Relaxed point defects in InNaCdI2Br2 (Pnma)

Each is one defect in a periodic cell, named by the atoms that it adds and removes. Nearby atoms may have rearranged, and its site needn't be the most stable one. Unless it was free, the lattice is the bulk crystal's, which may come from another functional.

Cd in place of one I atom (Br24Cd13I23In12Na12, charge -3), loosely relaxed in r2SCAN:
84
Lattice="0 -13.0068 0 -14.0981 0 0 0 0 -15.5162" pbc="T T T"
Br -5.321 -11.928 -15.306
Br -5.395 -7.523 -15.28
Br -5.398 -3.327 -15.286
I -1.304 -11.926 -14.342
I -1.302 -7.609 -14.322
I -1.3 -3.235 -14.314
Na -8.03 -11.928 -14.196
Na -8.066 -7.583 -14.097
Na -8.074 -3.285 -14.117
Cd -13.339 -9.758 -13.712
Cd -13.358 -5.425 -13.651
Cd -13.335 -1.095 -13.708
I -11.35 -11.927 -13.186
In -4.273 -9.759 -13.218
In -4.324 -5.423 -13.222
In -4.276 -1.089 -13.222
I -11.347 -7.598 -13.118
I -11.342 -3.257 -13.111
Br -7.246 -9.747 -12.524
Br -7.25 -1.118 -12.537
Br -7.29 -5.425 -12.181
Br -0.022 -9.75 -11.055
Br -0.18 -5.425 -11.094
Br -0.019 -1.093 -11.054
I -3.719 -11.929 -10.741
I -4.3 -7.523 -10.231
I -4.307 -3.321 -10.222
In -11.187 -9.748 -10.033
In -11.115 -5.423 -10.006
In -11.177 -1.094 -10.028
Cd -6.285 -9.844 -9.761
Cd -6.305 -1.007 -9.777
Cd -6.316 -5.424 -9.545
Na -0.98 -11.925 -9.284
Na -1.101 -7.59 -9.334
Na -1.106 -3.25 -9.337
I -8.455 -7.459 -8.818
I -8.462 -3.394 -8.824
Cd -7.386 -11.93 -8.498
Br -12.445 -7.624 -8.177
Br -12.449 -3.222 -8.184
Br -12.362 -11.925 -8.084
Br -1.618 -5.42 -7.45
Br -1.648 -9.745 -7.345
Br -1.646 -1.099 -7.343
I -5.694 -5.424 -6.562
Na -13.057 -5.422 -6.201
I -5.483 -1.324 -6.164
Na -13.087 -9.742 -6.147
I -5.48 -9.522 -6.147
Na -13.084 -1.106 -6.148
Cd -8.204 -11.93 -5.941
Cd -7.753 -7.686 -5.944
Cd -7.752 -3.162 -5.946
In -2.991 -11.927 -5.475
In -2.92 -7.559 -5.448
I -9.785 -5.422 -5.382
In -2.914 -3.287 -5.446
I -10.019 -9.54 -5.142
I -10.019 -1.308 -5.142
Br -13.912 -11.928 -4.381
Br -13.812 -7.553 -4.343
Br -13.81 -3.292 -4.342
Br -7.075 -11.928 -3.297
Br -7.056 -7.5 -3.251
Br -7.049 -3.348 -3.252
In -9.952 -11.928 -2.412
I -2.734 -9.745 -2.398
In -10.02 -7.508 -2.406
In -10.016 -3.34 -2.408
I -2.73 -1.104 -2.39
I -2.732 -5.421 -2.274
Cd -0.769 -11.927 -1.801
Cd -0.759 -7.582 -1.8
Cd -0.757 -3.265 -1.798
Na -6.129 -9.739 -1.613
Na -6.133 -1.112 -1.614
Na -6.162 -5.426 -1.519
I -12.815 -9.742 -1.146
I -12.821 -5.423 -1.072
I -12.813 -1.108 -1.143
Br -8.841 -9.74 -0.504
Br -8.846 -1.109 -0.506
Br -8.833 -5.432 -0.31

Cd in place of one I atom (Br24Cd13I23In12Na12, charge +2, atomic moments summing to 0.6 μB), relaxed in r2SCAN:
84
Lattice="0 -13.0068 0 -14.0981 0 0 0 0 -15.5162" pbc="T T T"
Br -5.294 -11.93 -15.153
Br -5.429 -7.626 -15.067
Br -5.429 -3.221 -15.066
I -1.27 -11.924 -14.264
I -1.322 -7.605 -14.259
I -1.322 -3.243 -14.256
Na -7.983 -11.925 -14.219
Na -8.161 -7.587 -13.938
Na -8.162 -3.254 -13.938
Cd -13.342 -9.707 -13.708
Cd -13.342 -1.14 -13.703
Cd -13.35 -5.426 -13.634
I -11.247 -11.926 -13.408
In -4.169 -9.766 -13.281
In -4.168 -1.083 -13.281
In -4.235 -5.424 -13.246
I -11.346 -7.598 -13.032
I -11.347 -3.248 -13.02
Br -7.22 -5.423 -12.164
Br -7.476 -9.94 -12.033
Br -7.478 -0.91 -12.029
Br -0.028 -9.825 -11.042
Br -0.133 -5.421 -11.032
Br -0.03 -1.015 -11.036
Cd -9.439 -11.92 -10.862
I -4.217 -7.526 -10.202
I -4.218 -3.321 -10.196
I -4.476 -11.933 -10.113
In -11.251 -5.421 -10.116
In -11.367 -9.774 -9.92
In -11.365 -1.064 -9.92
Cd -6.146 -9.552 -9.617
Cd -6.336 -5.428 -9.575
Cd -6.147 -1.301 -9.621
Na -0.971 -7.609 -9.267
Na -0.968 -3.234 -9.26
Na -1.041 -11.922 -9.216
I -8.376 -7.64 -8.97
I -8.371 -3.216 -8.968
Br -12.433 -11.923 -8.061
Br -12.35 -7.693 -8.136
Br -12.348 -3.149 -8.14
Br -1.681 -9.749 -7.333
Br -1.563 -5.423 -7.33
Br -1.679 -1.089 -7.331
I -5.867 -9.863 -6.694
I -5.732 -5.427 -6.673
I -5.874 -0.983 -6.696
Na -13.097 -9.761 -6.111
Na -12.995 -5.422 -6.136
Na -13.094 -1.079 -6.11
Cd -7.803 -7.587 -5.984
Cd -7.805 -3.263 -5.986
Cd -7.799 -11.929 -5.649
I -9.776 -9.796 -5.453
I -9.777 -5.426 -5.465
I -9.777 -1.054 -5.45
In -2.739 -7.561 -5.371
In -2.73 -3.28 -5.366
In -2.776 -11.92 -5.343
Br -13.896 -7.567 -4.365
Br -13.887 -3.275 -4.363
Br -13.926 -11.925 -4.349
Br -6.858 -7.586 -3.398
Br -6.86 -3.26 -3.403
Br -6.793 -11.928 -3.192
In -9.831 -7.556 -2.359
In -9.834 -3.288 -2.355
I -2.706 -9.744 -2.29
I -2.711 -5.421 -2.273
I -2.703 -1.095 -2.292
In -9.904 -11.924 -2.243
Cd -0.744 -11.926 -1.737
Cd -0.73 -7.579 -1.744
Cd -0.724 -3.266 -1.741
Na -5.968 -9.688 -1.558
Na -6.021 -5.423 -1.57
Na -5.967 -1.165 -1.56
I -12.778 -9.733 -1.123
I -12.773 -1.115 -1.125
I -12.776 -5.429 -1.037
Br -8.7 -9.712 -0.414
Br -8.707 -5.422 -0.399
Br -8.699 -1.132 -0.414

Cd in place of one I atom (Br24Cd13I23In12Na12, charge -2, atomic moments summing to 0.6 μB), relaxed in r2SCAN:
84
Lattice="0 -13.0068 0 -14.0981 0 0 0 0 -15.5162" pbc="T T T"
Br -5.365 -11.925 -15.3
Br -5.418 -7.55 -15.238
Br -5.419 -3.303 -15.239
I -1.307 -11.929 -14.354
I -1.335 -7.602 -14.31
I -1.332 -3.252 -14.313
Na -8.063 -11.924 -14.138
Na -8.074 -7.591 -14.003
Na -8.08 -3.253 -14.005
Cd -13.343 -9.751 -13.722
Cd -13.357 -5.427 -13.664
Cd -13.34 -1.102 -13.72
In -4.235 -9.743 -13.334
In -4.228 -1.104 -13.346
I -11.358 -11.929 -13.198
In -4.322 -5.425 -13.196
I -11.347 -7.601 -13.124
I -11.349 -3.252 -13.115
Br -7.204 -9.795 -12.397
Br -7.196 -1.057 -12.411
Br -7.268 -5.424 -12.16
Br -0.06 -9.74 -11.077
Br -0.159 -5.424 -11.085
Br -0.056 -1.102 -11.076
I -3.66 -11.927 -10.776
I -4.324 -7.586 -10.219
I -4.328 -3.262 -10.22
In -11.242 -9.735 -10.043
In -11.146 -5.423 -9.994
In -11.234 -1.108 -10.04
Cd -6.069 -10.077 -9.823
Cd -6.069 -0.776 -9.846
Cd -6.348 -5.424 -9.526
Na -0.917 -11.923 -9.272
Na -1.104 -7.591 -9.331
Na -1.101 -3.249 -9.328
I -8.36 -7.616 -8.874
I -8.366 -3.244 -8.876
Cd -7.367 -11.948 -8.256
Br -12.452 -7.613 -8.181
Br -12.451 -3.235 -8.185
Br -12.333 -11.927 -8.081
Br -1.656 -9.758 -7.361
Br -1.645 -5.42 -7.441
Br -1.654 -1.089 -7.361
I -5.696 -5.424 -6.595
I -5.541 -9.572 -6.321
I -5.543 -1.276 -6.314
Na -13.093 -9.747 -6.161
Na -13.061 -5.422 -6.206
Na -13.089 -1.104 -6.158
Cd -7.757 -7.677 -5.977
Cd -7.76 -3.167 -5.974
Cd -8.454 -11.921 -5.863
In -2.953 -11.928 -5.475
In -2.919 -7.575 -5.471
I -9.749 -5.423 -5.451
In -2.907 -3.27 -5.466
I -10.059 -9.51 -5.091
I -10.057 -1.332 -5.083
Br -13.938 -11.93 -4.384
Br -13.862 -7.559 -4.372
Br -13.86 -3.289 -4.369
Br -7.128 -11.924 -3.325
Br -7.009 -7.519 -3.293
Br -7.01 -3.328 -3.286
I -2.77 -9.753 -2.38
In -9.957 -7.488 -2.352
In -9.957 -3.358 -2.352
I -2.765 -1.098 -2.365
In -9.975 -11.926 -2.316
I -2.77 -5.427 -2.305
Cd -0.79 -11.928 -1.809
Cd -0.787 -7.586 -1.817
Cd -0.784 -3.272 -1.814
Na -6.144 -9.748 -1.633
Na -6.146 -1.097 -1.63
Na -6.125 -5.425 -1.545
I -12.821 -9.741 -1.164
I -12.821 -1.116 -1.16
I -12.823 -5.427 -1.105
Br -8.82 -9.72 -0.437
Br -8.823 -1.122 -0.439
Br -8.769 -5.423 -0.272

Cd in place of one Na atom (Br24Cd13I24In12Na11, charge +1), relaxed in r2SCAN:
84
Lattice="0 -13.0068 0 -14.0981 0 0 0 0 -15.5162" pbc="T T T"
Br -5.456 -11.925 -15.075
Br -5.424 -7.62 -15.094
Br -5.424 -3.226 -15.095
I -1.249 -11.925 -14.332
I -1.32 -7.591 -14.344
I -1.309 -3.244 -14.35
Cd -8.1 -11.925 -13.979
Na -8.138 -7.581 -13.958
Na -8.141 -3.258 -13.959
Cd -13.304 -9.734 -13.74
Cd -13.364 -5.418 -13.723
Cd -13.298 -1.102 -13.737
I -11.222 -11.924 -13.155
In -4.211 -9.713 -13.171
I -11.351 -7.57 -13.161
In -4.276 -5.424 -13.191
I -11.351 -3.266 -13.16
In -4.211 -1.132 -13.166
Br -7.355 -9.866 -12.214
Br -7.268 -5.42 -12.189
Br -7.352 -0.98 -12.213
Br -0.12 -9.781 -11.135
Br -0.186 -5.418 -11.111
Br -0.12 -1.058 -11.136
I -4.396 -7.622 -10.183
I -4.393 -3.224 -10.182
I -4.364 -11.924 -10.145
In -11.284 -9.755 -10.075
In -11.326 -5.418 -10.088
In -11.286 -1.083 -10.079
Cd -6.36 -5.424 -9.577
Cd -6.337 -9.784 -9.502
Cd -6.333 -1.061 -9.504
Na -1.011 -11.924 -9.308
Na -1.017 -7.603 -9.323
Na -1.014 -3.237 -9.322
I -8.376 -11.925 -8.896
I -8.379 -7.608 -8.938
I -8.378 -3.236 -8.94
Br -12.415 -11.924 -8.144
Br -12.425 -7.586 -8.149
Br -12.424 -3.252 -8.148
Br -1.671 -9.756 -7.387
Br -1.681 -5.421 -7.388
Br -1.669 -1.084 -7.386
I -5.72 -9.76 -6.563
I -5.757 -5.417 -6.622
I -5.718 -1.083 -6.562
Na -13.07 -9.755 -6.211
Na -13.074 -5.421 -6.21
Na -13.066 -1.083 -6.207
Cd -7.772 -7.596 -5.956
Cd -7.774 -3.241 -5.958
Cd -7.77 -11.924 -5.932
In -2.756 -11.922 -5.422
I -9.772 -9.748 -5.409
In -2.764 -7.586 -5.423
In -2.763 -3.255 -5.429
I -9.771 -1.091 -5.407
I -9.772 -5.42 -5.315
Br -13.896 -11.922 -4.401
Br -13.912 -7.592 -4.401
Br -13.908 -3.25 -4.401
Br -6.902 -11.921 -3.313
Br -6.872 -7.597 -3.327
Br -6.874 -3.242 -3.325
In -9.913 -11.923 -2.434
In -9.834 -7.561 -2.383
I -2.728 -5.423 -2.352
In -9.834 -3.286 -2.381
I -2.724 -9.768 -2.328
I -2.724 -1.069 -2.331
Cd -0.722 -11.925 -1.797
Cd -0.743 -7.585 -1.793
Cd -0.74 -3.253 -1.795
Na -5.995 -9.752 -1.568
Na -5.971 -5.421 -1.551
Na -5.991 -1.087 -1.571
I -12.757 -9.757 -1.174
I -12.76 -5.423 -1.184
I -12.748 -1.082 -1.167
Br -8.714 -5.421 -0.444
Br -8.725 -9.885 -0.295
Br -8.725 -0.952 -0.296

Cd in place of one In atom (Br24Cd13I24In11Na12, charge +1), loosely relaxed in r2SCAN:
84
Lattice="0 -13.0068 0 -14.0981 0 0 0 0 -15.5162" pbc="T T T"
Br -5.369 -11.924 -15.135
Br -5.391 -7.568 -15.143
Br -5.387 -3.269 -15.146
I -1.274 -11.923 -14.403
I -1.32 -7.561 -14.363
I -1.32 -3.273 -14.359
Na -8.087 -11.923 -13.961
Na -8.101 -7.578 -13.943
Na -8.095 -3.26 -13.948
Cd -13.326 -9.759 -13.737
Cd -13.363 -5.417 -13.723
Cd -13.325 -1.078 -13.737
In -4.203 -9.719 -13.3
In -4.203 -1.119 -13.298
In -4.271 -5.419 -13.188
I -11.348 -11.924 -13.09
I -11.367 -7.557 -13.134
I -11.367 -3.28 -13.134
Br -7.212 -9.752 -12.182
Br -7.212 -1.091 -12.181
Br -7.248 -5.418 -12.105
Br -0.168 -9.684 -11.133
Br -0.221 -5.42 -11.092
Br -0.166 -1.153 -11.133
I -4.246 -11.923 -10.147
In -11.299 -9.698 -10.106
I -4.344 -7.599 -10.079
In -11.437 -5.419 -10.06
I -4.345 -3.244 -10.074
In -11.298 -1.141 -10.106
Cd -6.378 -9.7 -9.593
Cd -6.375 -1.137 -9.592
Na -0.714 -11.922 -9.477
Cd -6.299 -5.421 -9.523
Na -1.121 -7.578 -9.302
Na -1.115 -3.263 -9.305
I -8.309 -11.922 -8.918
I -8.377 -7.595 -8.818
I -8.371 -3.237 -8.807
Br -12.298 -11.923 -8.144
Br -12.548 -7.634 -8.123
Br -12.543 -3.204 -8.12
Br -1.709 -9.966 -7.401
Br -1.708 -0.878 -7.408
Cd -3.576 -11.924 -7.335
Br -1.783 -5.419 -7.338
I -5.575 -9.858 -6.605
I -5.569 -0.976 -6.601
I -5.807 -5.425 -6.545
Na -13.069 -9.819 -6.155
Na -13.198 -5.419 -6.233
Na -13.072 -1.02 -6.155
Cd -7.782 -11.923 -5.918
Cd -7.964 -7.451 -5.873
Cd -7.966 -3.393 -5.867
I -9.722 -9.749 -5.414
I -9.722 -1.088 -5.411
In -2.81 -7.594 -5.28
I -9.981 -5.42 -5.319
In -2.808 -3.243 -5.284
Br -13.942 -7.61 -4.429
Br -13.944 -3.23 -4.43
Br -13.542 -11.923 -4.293
Br -6.855 -7.605 -3.4
Br -6.849 -3.231 -3.401
Br -6.878 -11.919 -3.338
I -2.692 -9.763 -2.384
I -2.741 -5.418 -2.431
I -2.694 -1.075 -2.385
In -9.896 -11.923 -2.306
In -9.876 -7.615 -2.232
In -9.876 -3.22 -2.229
Cd -0.713 -11.923 -1.918
Cd -0.732 -7.611 -1.793
Cd -0.733 -3.229 -1.792
Na -6.007 -9.757 -1.567
Na -6.015 -5.419 -1.602
Na -5.999 -1.078 -1.572
I -12.785 -5.422 -1.187
I -12.732 -9.723 -1.127
I -12.733 -1.115 -1.126
Br -8.697 -9.753 -0.371
Br -8.701 -5.418 -0.384
Br -8.693 -1.084 -0.372

In in place of one Br atom (Br23Cd12I24In13Na12, charge +2), loosely relaxed in r2SCAN:
84
Lattice="0 -13.0068 0 -14.0981 0 0 0 0 -15.5162" pbc="T T T"
Br -5.37 -11.922 -15.198
Br -5.377 -7.508 -15.013
Br -5.375 -3.331 -15.01
I -1.335 -7.575 -14.412
I -1.332 -3.26 -14.414
I -1.353 -11.925 -14.329
Na -8.075 -11.924 -13.991
Na -8.126 -7.543 -13.925
Na -8.122 -3.293 -13.928
Cd -13.352 -5.421 -13.754
Cd -13.381 -9.751 -13.72
Cd -13.377 -1.09 -13.717
I -11.397 -11.925 -13.188
In -4.236 -9.745 -13.163
I -11.389 -7.596 -13.204
I -11.389 -3.248 -13.202
In -4.233 -1.09 -13.157
In -4.222 -5.422 -13.03
Br -7.22 -9.738 -12.243
Br -7.219 -1.102 -12.239
Br -7.224 -5.42 -12.077
Br -0.228 -9.715 -11.126
Br -0.187 -5.421 -11.145
Br -0.225 -1.127 -11.126
I -4.362 -11.926 -10.064
In -11.36 -9.711 -10.137
In -11.327 -5.423 -10.109
In -11.356 -1.136 -10.136
I -4.313 -7.605 -10.031
I -4.314 -3.233 -10.027
Cd -6.323 -9.726 -9.655
Cd -6.317 -1.113 -9.654
Cd -6.307 -5.422 -9.499
Na -0.974 -11.925 -9.429
Na -1.039 -7.542 -9.345
Na -1.037 -3.298 -9.344
I -8.442 -11.922 -9.217
I -8.347 -7.634 -8.84
I -8.341 -3.202 -8.839
Br -12.391 -11.925 -8.166
Br -12.457 -7.576 -8.143
Br -12.453 -3.268 -8.142
Br -1.63 -9.865 -7.37
Br -1.627 -0.981 -7.372
Br -1.696 -5.418 -7.333
I -5.818 -9.856 -6.533
I -5.724 -5.417 -6.545
I -5.822 -0.983 -6.541
Cd -8.121 -11.917 -6.402
Na -12.972 -9.75 -6.228
Na -13.078 -5.42 -6.186
Na -12.966 -1.093 -6.226
Cd -7.769 -7.566 -5.896
Cd -7.776 -3.266 -5.9
In -2.426 -11.928 -5.665
In -2.832 -7.56 -5.416
I -9.751 -5.416 -5.355
In -2.828 -3.278 -5.415
I -9.753 -9.781 -5.262
I -9.749 -1.046 -5.259
Br -13.976 -11.925 -4.429
Br -13.981 -7.624 -4.427
Br -13.98 -3.215 -4.424
In -4.917 -11.929 -3.981
Br -6.815 -7.636 -3.306
Br -6.817 -3.199 -3.309
I -2.763 -5.414 -2.444
I -2.792 -9.728 -2.35
In -9.819 -7.574 -2.298
In -9.821 -3.262 -2.301
I -2.791 -1.112 -2.345
In -10.233 -11.921 -2.118
Cd -0.729 -7.512 -1.816
Cd -0.725 -3.321 -1.813
Cd -0.839 -11.921 -1.739
Na -5.986 -5.419 -1.525
Na -5.979 -9.601 -1.312
Na -5.979 -1.238 -1.311
I -12.843 -9.758 -1.205
I -12.762 -5.419 -1.215
I -12.844 -1.078 -1.196
Br -8.731 -9.786 -0.427
Br -8.705 -5.417 -0.396
Br -8.732 -1.049 -0.431

In in place of one Br atom (Br23Cd12I24In13Na12, charge -2), relaxed in r2SCAN:
84
Lattice="0 -13.0068 0 -14.0981 0 0 0 0 -15.5162" pbc="T T T"
Br -5.391 -11.921 -15.1
Br -5.42 -7.593 -15.077
Br -5.412 -3.25 -15.066
I -1.364 -11.928 -14.404
I -1.365 -7.611 -14.394
I -1.36 -3.238 -14.394
Na -8.114 -11.923 -13.969
Na -8.168 -7.596 -13.946
Na -8.163 -3.247 -13.937
Cd -13.284 -5.424 -13.796
Cd -13.386 -9.761 -13.702
Cd -13.383 -1.078 -13.704
In -4.25 -9.737 -13.153
In -4.234 -1.086 -13.153
I -11.368 -11.922 -13.115
I -11.382 -7.584 -13.065
In -4.201 -5.424 -13.138
I -11.391 -3.259 -13.094
Br -7.257 -9.761 -12.175
Br -7.23 -5.424 -12.191
Br -7.243 -1.07 -12.176
Br -0.281 -5.42 -11.104
Br -0.099 -9.815 -11.005
Br -0.102 -1.026 -11.022
In -11.089 -0.992 -10.376
In -11.125 -9.841 -10.347
I -4.42 -11.912 -10.151
I -4.31 -7.566 -10.118
In -11.384 -5.407 -10.085
I -4.319 -3.254 -10.124
Cd -6.382 -5.41 -9.554
Cd -6.356 -9.675 -9.539
Cd -6.364 -1.148 -9.539
Na -1.288 -11.923 -9.43
Na -0.954 -7.587 -9.298
Na -0.957 -3.25 -9.306
I -8.43 -7.582 -8.906
I -8.437 -3.236 -8.902
I -8.43 -11.91 -8.797
In -11.729 -11.937 -8.268
Br -12.42 -7.518 -8.112
Br -12.428 -3.317 -8.114
Br -1.594 -9.821 -7.39
Br -1.719 -5.413 -7.371
Br -1.592 -1.017 -7.404
I -5.675 -9.767 -6.57
I -5.717 -5.415 -6.588
I -5.671 -1.045 -6.585
Na -13.011 -9.679 -6.183
Na -13.077 -5.42 -6.234
Na -13.025 -1.18 -6.164
Cd -7.689 -11.919 -5.885
Cd -7.78 -7.582 -5.922
Cd -7.793 -3.246 -5.924
In -2.846 -7.584 -5.453
In -2.84 -3.253 -5.451
In -2.757 -11.928 -5.428
I -9.766 -1.048 -5.355
I -9.749 -9.768 -5.331
I -9.815 -5.429 -5.295
Br -13.999 -7.585 -4.459
Br -14.009 -3.273 -4.455
Br -13.865 -11.937 -4.446
Br -6.866 -11.927 -3.268
Br -6.823 -7.572 -3.277
Br -6.82 -3.26 -3.277
I -2.758 -9.766 -2.414
In -9.847 -7.591 -2.369
I -2.79 -5.443 -2.413
In -9.834 -3.256 -2.372
I -2.772 -1.108 -2.408
In -9.93 -11.928 -2.344
Cd -0.723 -11.944 -1.84
Cd -0.757 -7.607 -1.806
Cd -0.775 -3.269 -1.803
Na -6.016 -9.748 -1.506
Na -6.023 -5.417 -1.488
Na -6.021 -1.099 -1.501
I -12.804 -5.429 -1.359
I -12.775 -9.744 -1.236
I -12.785 -1.126 -1.226
Br -8.742 -9.766 -0.387
Br -8.764 -5.415 -0.376
Br -8.742 -1.083 -0.379

In in place of one Br atom (Br23Cd12I24In13Na12, charge -4), relaxed in r2SCAN:
84
Lattice="0 -13.0068 0 -14.0981 0 0 0 0 -15.5162" pbc="T T T"
Br -5.504 -7.456 -15.173
Br -5.491 -3.378 -15.151
Br -5.376 -11.912 -15.123
I -1.338 -11.928 -14.502
I -1.402 -7.6 -14.421
I -1.403 -3.244 -14.423
Na -8.069 -11.921 -14.003
Na -8.14 -7.625 -13.898
Na -8.142 -3.227 -13.903
Cd -13.381 -9.753 -13.758
Cd -13.397 -5.42 -13.782
Cd -13.384 -1.08 -13.767
I -11.346 -11.923 -13.253
I -11.404 -7.532 -13.264
I -11.415 -3.295 -13.288
In -4.362 -9.603 -13.092
In -4.341 -1.172 -13.112
In -4.319 -5.425 -13.049
Br -7.294 -1.037 -12.199
Br -7.297 -9.825 -12.138
Br -7.278 -5.428 -12.107
Br -0.253 -5.416 -11.155
Br -14.053 -9.72 -11.079
Br -14.072 -1.111 -11.101
I -3.282 -11.878 -11.007
In -10.994 -9.803 -10.399
In -11.001 -0.992 -10.417
I -4.337 -3.217 -10.08
I -4.338 -7.602 -10.033
In -11.178 -5.401 -10.016
Cd -5.98 -10.665 -9.557
Cd -6.095 -0.45 -9.505
Na -0.988 -7.583 -9.373
Cd -6.33 -5.427 -9.449
Na -0.984 -3.254 -9.375
Na -0.783 -11.92 -9.313
I -8.384 -7.559 -8.788
I -8.354 -3.226 -8.79
In -11.858 -11.9 -8.39
I -8.927 -11.919 -8.395
Br -12.435 -7.462 -8.134
Br -12.432 -3.35 -8.136
Br -1.593 -9.791 -7.426
Br -1.691 -5.412 -7.42
Br -1.607 -1.044 -7.447
I -5.689 -5.409 -6.458
I -5.646 -9.739 -6.354
Na -12.988 -1.157 -6.25
I -5.637 -1.103 -6.287
Na -12.975 -9.677 -6.248
Na -13.066 -5.414 -6.237
Cd -7.818 -7.627 -5.932
Cd -7.816 -3.213 -5.919
Cd -7.652 -11.922 -5.781
In -2.79 -11.927 -5.481
In -2.872 -7.594 -5.533
In -2.851 -3.256 -5.515
I -9.817 -5.408 -5.277
I -9.855 -9.694 -5.091
I -9.852 -1.138 -5.103
Br -13.857 -11.93 -4.474
Br -13.974 -7.582 -4.472
Br -13.972 -3.252 -4.468
Br -6.924 -7.555 -3.263
Br -6.933 -3.278 -3.245
Br -6.94 -11.915 -3.124
I -2.79 -9.74 -2.462
I -2.835 -5.433 -2.449
I -2.801 -1.114 -2.449
In -9.959 -11.926 -2.306
In -9.921 -7.553 -2.323
In -9.925 -3.291 -2.314
Cd -0.722 -11.931 -1.885
Cd -0.808 -7.591 -1.849
Cd -0.829 -3.268 -1.845
Na -6.175 -5.415 -1.506
Na -6.053 -9.693 -1.444
Na -6.059 -1.137 -1.441
I -12.795 -9.697 -1.269
I -12.881 -5.421 -1.329
I -12.81 -1.159 -1.259
Br -8.777 -9.73 -0.385
Br -8.779 -1.105 -0.384
Br -8.82 -5.418 -0.284

In in place of one Br atom (Br23Cd12I24In13Na12, charge +1, atomic moments summing to 0.5 μB), relaxed in r2SCAN:
84
Lattice="0 -13.0068 0 -14.0981 0 0 0 0 -15.5162" pbc="T T T"
Br -5.382 -11.922 -15.174
Br -5.395 -7.546 -14.985
Br -5.391 -3.288 -14.988
I -1.364 -11.925 -14.379
I -1.351 -7.604 -14.415
I -1.338 -3.235 -14.42
Na -8.083 -11.924 -13.96
Na -8.132 -7.586 -13.887
Na -8.121 -3.248 -13.891
Cd -13.394 -9.757 -13.755
Cd -13.376 -5.422 -13.785
Cd -13.38 -1.087 -13.748
I -11.387 -11.929 -13.231
I -11.395 -7.594 -13.218
I -11.386 -3.248 -13.221
In -4.265 -9.756 -13.1
In -4.268 -1.076 -13.093
In -4.229 -5.415 -13.029
Br -7.252 -9.778 -12.152
Br -7.239 -5.414 -12.089
Br -7.25 -1.059 -12.146
Br -0.189 -5.422 -11.178
Br -0.198 -9.755 -11.141
Br -0.188 -1.088 -11.136
In -11.318 -5.423 -10.159
In -11.317 -9.747 -10.148
I -4.321 -7.585 -10.118
I -4.317 -3.246 -10.111
In -11.307 -1.091 -10.144
I -4.33 -11.919 -10.041
Cd -6.331 -9.749 -9.557
Cd -6.32 -5.417 -9.497
Cd -6.322 -1.082 -9.548
Na -0.983 -11.924 -9.364
Na -1.039 -7.581 -9.38
Na -1.03 -3.266 -9.371
I -8.339 -11.923 -8.828
I -8.358 -7.607 -8.843
I -8.36 -3.227 -8.847
Br -12.385 -11.924 -8.173
Br -12.437 -7.583 -8.211
Br -12.43 -3.261 -8.212
Br -1.616 -9.799 -7.375
Br -1.638 -5.425 -7.441
Br -1.612 -1.041 -7.375
I -5.58 -9.56 -6.625
I -5.57 -1.269 -6.617
I -5.705 -5.427 -6.549
Na -13.003 -9.738 -6.251
Na -12.998 -1.11 -6.251
Na -13.045 -5.42 -6.246
Cd -8.218 -11.924 -5.873
Cd -7.757 -7.568 -5.895
Cd -7.755 -3.268 -5.896
In -2.57 -11.925 -5.561
In -2.758 -7.533 -5.455
In -2.75 -3.317 -5.456
I -9.88 -9.617 -5.268
I -9.734 -5.423 -5.327
I -9.882 -1.213 -5.258
In -5.633 -11.918 -4.462
Br -13.946 -11.927 -4.441
Br -13.891 -7.588 -4.437
Br -13.883 -3.252 -4.428
Br -6.828 -7.647 -3.283
Br -6.831 -3.196 -3.278
I -2.762 -9.735 -2.425
I -2.775 -5.415 -2.398
I -2.75 -1.099 -2.429
In -9.836 -7.557 -2.253
In -9.836 -3.29 -2.256
In -10.182 -11.924 -2.131
Cd -0.773 -7.549 -1.859
Cd -0.772 -3.28 -1.855
Cd -0.819 -11.919 -1.797
Na -6.003 -5.422 -1.486
Na -5.921 -9.623 -1.342
Na -5.912 -1.213 -1.349
I -12.811 -9.762 -1.222
I -12.797 -5.413 -1.209
I -12.806 -1.082 -1.219
Br -8.696 -9.804 -0.42
Br -8.692 -1.03 -0.426
Br -8.687 -5.42 -0.312
